Relaxed crystal structures

Sc3CoGe2 (Pnma), relaxed in r2SCAN:
{"group": "Pnma", "cell": {"a": 10.823, "b": 4.046, "c": 10.054}, "sites": [["Sc", "4c", 0.0511, 0.25, 0.1345], ["Sc", "4c", 0.231, 0.25, 0.8035], ["Sc", "4c", 0.3672, 0.25, 0.0653], ["Co", "4c", 0.1246, 0.25, 0.3816], ["Ge", "4c", 0.316, 0.25, 0.5043], ["Ge", "4c", 0.4935, 0.25, 0.8236]]}
